Relaxed structures: Fd-3m Si(110) on Pnma Ca3SiO(100)

3 cells of Si(110) on 1 of Ca3SiO(100), with [1-1-2] along [001]; the film is strained by +0.0% and −0.3% in the plane and +0.2% along its normal. The learned potential PET-MAD placed the film on the substrate, for up to three pairs of terminations. DFT then relaxed up to 6 Å on each side of the interface, with the rest of the substrate held and the rest of the film rigid, and the same atoms of each slab alone.

The strained slab of Fd-3m Si(110) alone (H6Si72), relaxed in r2SCAN+rVV10:
78
Lattice="6.652 0 0 0 9.3745 0 0 0 35.84" pbc="T T F"
Si 5.9 0.524 6.648
Si 1.465 3.649 6.648
Si 3.683 6.774 6.648
Si 1.28 1.435 7.348
Si 3.496 4.56 7.348
Si 5.714 7.685 7.347
Si 4.944 1.179 8.727
Si 0.509 4.304 8.727
Si 2.726 7.429 8.727
Si 2.74 0.392 8.791
Si 4.957 3.517 8.791
Si 0.523 6.641 8.79
Si 6.019 0.424 10.685
Si 1.588 1.2 10.707
Si 1.584 3.549 10.685
Si 3.806 4.326 10.707
Si 3.802 6.675 10.685
Si 6.024 7.45 10.706
Si 2.707 0.416 12.625
Si 4.924 1.193 12.625
Si 4.924 3.541 12.625
Si 0.49 4.318 12.625
Si 0.489 6.665 12.625
Si 2.707 7.443 12.625
Si 6.033 0.416 14.549
Si 1.598 1.193 14.549
Si 1.598 3.541 14.549
Si 3.816 4.318 14.549
Si 3.815 6.665 14.549
Si 6.033 7.443 14.549
Si 2.707 0.416 16.474
Si 4.924 1.193 16.473
Si 4.924 3.541 16.474
Si 0.49 4.318 16.473
Si 0.489 6.665 16.474
Si 2.707 7.443 16.473
Si 6.033 0.416 18.398
Si 1.598 1.193 18.397
Si 1.598 3.541 18.398
Si 3.816 4.318 18.397
Si 3.815 6.665 18.398
Si 6.033 7.443 18.397
Si 2.707 0.416 20.322
Si 4.924 1.193 20.322
Si 4.924 3.541 20.322
Si 0.49 4.318 20.322
Si 0.489 6.665 20.322
Si 2.707 7.443 20.322
Si 6.033 0.416 22.246
Si 1.598 1.193 22.246
Si 1.598 3.541 22.246
Si 3.816 4.318 22.246
Si 3.815 6.665 22.246
Si 6.033 7.443 22.246
Si 2.711 0.419 24.163
Si 4.926 1.197 24.163
Si 4.928 3.544 24.163
Si 0.491 4.321 24.163
Si 0.494 6.668 24.163
Si 2.709 7.446 24.163
Si 6.036 0.422 26.083
Si 1.6 1.202 26.079
Si 1.601 3.547 26.083
Si 3.817 4.327 26.079
Si 3.819 6.672 26.083
Si 6.034 7.452 26.079
Si 2.716 0.42 27.987
Si 4.916 1.208 27.988
Si 4.934 3.545 27.987
Si 0.481 4.333 27.988
Si 0.499 6.67 27.987
Si 2.699 7.458 27.988
H 5.623 0.705 29.207
H 2.01 0.927 29.204
H 1.188 3.83 29.207
H 4.227 4.052 29.204
H 3.406 6.955 29.207
H 6.444 7.177 29.204

The interface (Ca42H6O14Si86), relaxed in r2SCAN+rVV10:
148
Lattice="6.652 0 0 0 9.3745 0 0 0 60.48" pbc="T T F"
Ca 1.133 4.714 7.105
Ca 1.132 9.354 7.104
Ca 3.561 7.03 8.208
Ca 3.322 2.344 8.317
O 3.124 4.708 8.295
O 3.124 9.35 8.294
Si 0.129 2.345 8.511
Si 0.075 7.033 8.548
Ca 5.101 0.086 9.814
Ca 5.102 4.599 9.814
Ca 1.805 4.823 10.156
Ca 1.804 9.234 10.155
Ca 0.161 2.344 11.645
Si 3.381 2.345 11.652
O 0.014 4.689 11.675
Si 3.365 7.034 11.682
Ca 6.421 7.03 11.68
O 0.014 9.372 11.675
Ca 5.033 0.155 13.344
Ca 5.033 4.532 13.344
Ca 1.707 4.842 13.255
Ca 1.707 9.219 13.255
Si 0.003 7.031 14.941
O 3.326 0 14.958
Ca 3.108 2.344 14.955
Si 6.649 2.344 14.974
O 3.326 4.687 14.958
Ca 3.544 7.031 14.961
Ca 1.619 4.842 16.571
Ca 1.619 9.219 16.571
Ca 4.945 0.155 16.66
Ca 4.945 4.532 16.66
O 0 0 18.274
Ca 0.218 2.344 18.271
Si 3.329 2.344 18.29
O 0 4.687 18.274
Si 3.323 7.031 18.257
Ca 6.434 7.031 18.277
Ca 1.707 4.842 19.887
Ca 1.707 9.219 19.887
Ca 5.033 0.155 19.976
Ca 5.033 4.532 19.976
O 3.326 0 21.59
Ca 3.108 2.344 21.587
Si 6.649 2.344 21.606
O 3.326 4.687 21.59
Si 0.003 7.031 21.573
Ca 3.544 7.031 21.593
Ca 1.619 4.842 23.203
Ca 1.619 9.219 23.203
Ca 4.945 0.155 23.292
Ca 4.945 4.532 23.292
Si 3.342 7.005 24.778
Ca 6.469 7.007 24.79
O 0.019 0.01 24.855
Si 3.315 2.346 24.88
Ca 0.154 2.371 24.929
O 6.641 4.689 24.91
Ca 1.832 9.205 26.446
Ca 5.088 0.023 26.567
Ca 1.729 4.825 26.58
Ca 4.999 4.704 26.79
Si 0.118 7.185 27.788
O 3.416 9.284 27.905
Ca 3.375 2.15 28.151
O 3.23 4.66 28.166
Si 0.009 2.501 28.289
Ca 3.564 7.158 28.682
Si 0.252 6.543 29.916
Ca 0.015 0.121 30.006
Ca 2.078 4.247 30.054
Si 5.76 2.878 30.631
Si 5.296 5.187 30.884
Si 3.586 1.881 31.064
Si 3.783 8.876 31.103
Si 1.799 7.461 31.572
Si 0.404 2.103 32.706
Si 2.604 2.988 32.91
Si 2.605 5.498 32.998
Si 0.49 9.031 32.998
Si 4.9 5.979 33.056
Si 4.891 8.314 33.066
Si 5.99 2.824 34.804
Si 3.716 2.187 34.875
Si 5.97 5.176 34.947
Si 3.765 9.187 34.924
Si 1.493 6.038 34.97
Si 1.56 8.382 34.971
Si 0.416 2.124 36.843
Si 2.634 2.901 36.842
Si 2.634 5.249 36.843
Si 4.851 6.026 36.842
Si 4.851 8.373 36.843
Si 0.417 9.151 36.842
Si 3.742 2.124 38.767
Si 5.96 2.901 38.767
Si 5.96 5.249 38.767
Si 1.525 6.026 38.767
Si 1.525 8.373 38.767
Si 3.743 9.151 38.767
Si 0.416 2.124 40.691
Si 2.634 2.901 40.691
Si 2.634 5.249 40.691
Si 4.851 6.026 40.691
Si 4.851 8.373 40.691
Si 0.417 9.151 40.691
Si 3.742 2.124 42.616
Si 5.96 2.901 42.615
Si 5.96 5.249 42.616
Si 1.525 6.026 42.615
Si 1.525 8.373 42.616
Si 3.743 9.151 42.615
Si 0.416 2.124 44.54
Si 2.634 2.901 44.539
Si 2.634 5.249 44.54
Si 4.851 6.026 44.539
Si 4.851 8.373 44.54
Si 0.417 9.151 44.539
Si 3.742 2.124 46.464
Si 5.96 2.901 46.464
Si 5.96 5.249 46.464
Si 1.525 6.026 46.464
Si 1.525 8.373 46.464
Si 3.743 9.151 46.464
Si 0.421 2.127 48.381
Si 2.636 2.905 48.381
Si 2.638 5.252 48.381
Si 4.853 6.029 48.381
Si 4.856 8.377 48.381
Si 0.418 9.154 48.381
Si 3.746 2.13 50.301
Si 5.961 2.91 50.297
Si 5.963 5.255 50.301
Si 1.527 6.035 50.297
Si 1.528 8.38 50.301
Si 3.744 9.159 50.297
Si 0.426 2.128 52.205
Si 2.626 2.916 52.206
Si 2.643 5.253 52.205
Si 4.843 6.041 52.206
Si 4.861 8.378 52.205
Si 0.408 9.166 52.206
H 3.333 2.413 53.425
H 6.371 2.635 53.422
H 5.55 5.538 53.425
H 1.937 5.76 53.422
H 1.115 8.663 53.425
H 4.154 8.885 53.422

The interface (Ca42H6O14Si86), relaxed in r2SCAN+rVV10:
148
Lattice="6.652 0 0 0 9.3745 0 0 0 60.48" pbc="T T F"
Ca 5.628 0.009 7.326
Ca 0.983 4.698 7.31
Ca 3.203 2.325 8.479
O 2.995 4.676 8.474
Ca 3.449 6.996 8.483
O 3.622 9.363 8.493
Si 0.02 2.321 8.738
Si 6.605 7.003 8.735
Ca 1.603 9.251 9.996
Ca 5.02 4.564 10.055
Ca 1.727 4.808 10.348
Ca 4.888 0.121 10.386
Ca 0.203 2.337 11.871
Si 3.336 2.372 11.879
O 6.641 4.684 11.888
Ca 6.446 7.028 11.873
Si 3.318 7.051 11.852
O 0.016 9.372 11.885
Ca 1.707 4.842 13.461
Ca 1.707 9.219 13.461
Ca 5.033 0.155 13.55
Ca 5.033 4.532 13.55
Si 0.003 7.031 15.147
O 3.326 0 15.164
Ca 3.108 2.344 15.161
Si 6.649 2.344 15.18
O 3.326 4.687 15.164
Ca 3.544 7.031 15.167
Ca 1.619 4.842 16.777
Ca 1.619 9.219 16.777
Ca 4.945 0.155 16.866
Ca 4.945 4.532 16.866
O 0 0 18.48
Ca 0.218 2.344 18.477
Si 3.329 2.344 18.496
O 0 4.687 18.48
Si 3.323 7.031 18.463
Ca 6.434 7.031 18.483
Ca 1.707 4.842 20.093
Ca 1.707 9.219 20.093
Ca 5.033 0.155 20.182
Ca 5.033 4.532 20.182
O 3.326 0 21.796
Ca 3.108 2.344 21.793
Si 6.649 2.344 21.812
O 3.326 4.687 21.796
Si 0.003 7.031 21.779
Ca 3.544 7.031 21.799
Ca 1.619 4.842 23.41
Ca 1.619 9.219 23.41
Ca 4.945 0.155 23.498
Ca 4.945 4.532 23.498
Si 3.364 6.997 25.014
Ca 0.162 2.345 25.145
Si 3.321 2.335 25.071
O 6.649 4.706 25.07
Ca 6.447 7.052 25.072
O 6.644 0.002 25.16
Ca 1.889 9.176 26.488
Ca 4.94 4.675 26.664
Ca 1.637 4.825 26.816
Ca 5.153 0.081 27.218
Ca 3.128 2.343 28.247
O 3.384 4.724 28.197
O 3.084 0.013 28.277
Si 0.125 7.019 28.306
Si 6.633 2.591 28.401
Ca 3.308 7.042 28.538
Ca 1.196 0.101 29.775
Ca 4.747 4.446 29.929
Si 0.666 3.546 30.592
Si 0.496 6.08 30.588
Si 5.11 9.197 30.706
Si 4.954 6.925 31.032
Si 2.791 2.816 31.133
Si 3.302 0.698 31.754
Si 6.166 2.947 32.684
Si 1.638 6.698 32.676
Si 6.094 0.6 32.751
Si 3.95 3.735 32.934
Si 3.893 6.074 32.899
Si 1.609 9.024 32.894
Si 2.828 0.544 34.737
Si 0.571 3.675 34.691
Si 0.578 6.013 34.694
Si 5.058 9.168 34.722
Si 2.79 2.898 34.768
Si 5.025 6.822 34.781
Si 6.129 0.556 36.663
Si 6.129 2.904 36.662
Si 3.911 3.681 36.663
Si 3.912 6.029 36.662
Si 1.694 6.806 36.663
Si 1.694 9.153 36.662
Si 2.803 0.556 38.587
Si 2.803 2.904 38.586
Si 0.585 3.681 38.587
Si 0.586 6.029 38.586
Si 5.02 6.806 38.587
Si 5.02 9.153 38.586
Si 6.129 0.556 40.511
Si 6.129 2.904 40.511
Si 3.911 3.681 40.511
Si 3.912 6.029 40.511
Si 1.694 6.806 40.511
Si 1.694 9.153 40.511
Si 2.803 0.556 42.435
Si 2.803 2.904 42.435
Si 0.585 3.681 42.435
Si 0.586 6.029 42.435
Si 5.02 6.806 42.435
Si 5.02 9.153 42.435
Si 6.129 0.556 44.359
Si 6.129 2.904 44.359
Si 3.911 3.681 44.359
Si 3.912 6.029 44.359
Si 1.694 6.806 44.359
Si 1.694 9.153 44.359
Si 2.803 0.556 46.284
Si 2.803 2.904 46.283
Si 0.585 3.681 46.284
Si 0.586 6.029 46.283
Si 5.02 6.806 46.284
Si 5.02 9.153 46.283
Si 6.133 0.553 48.2
Si 6.131 2.9 48.201
Si 3.916 3.678 48.2
Si 3.913 6.025 48.201
Si 1.698 6.803 48.2
Si 1.696 9.15 48.201
Si 2.806 0.55 50.12
Si 2.804 2.895 50.117
Si 0.589 3.675 50.12
Si 0.587 6.02 50.117
Si 5.023 6.8 50.12
Si 5.022 9.145 50.117
Si 6.138 0.552 52.024
Si 6.121 2.889 52.025
Si 3.921 3.677 52.024
Si 3.903 6.013 52.025
Si 1.704 6.801 52.024
Si 1.686 9.138 52.025
H 5.432 0.045 53.241
H 2.393 0.267 53.244
H 3.214 3.17 53.241
H 0.176 3.392 53.244
H 0.997 6.295 53.241
H 4.61 6.517 53.244
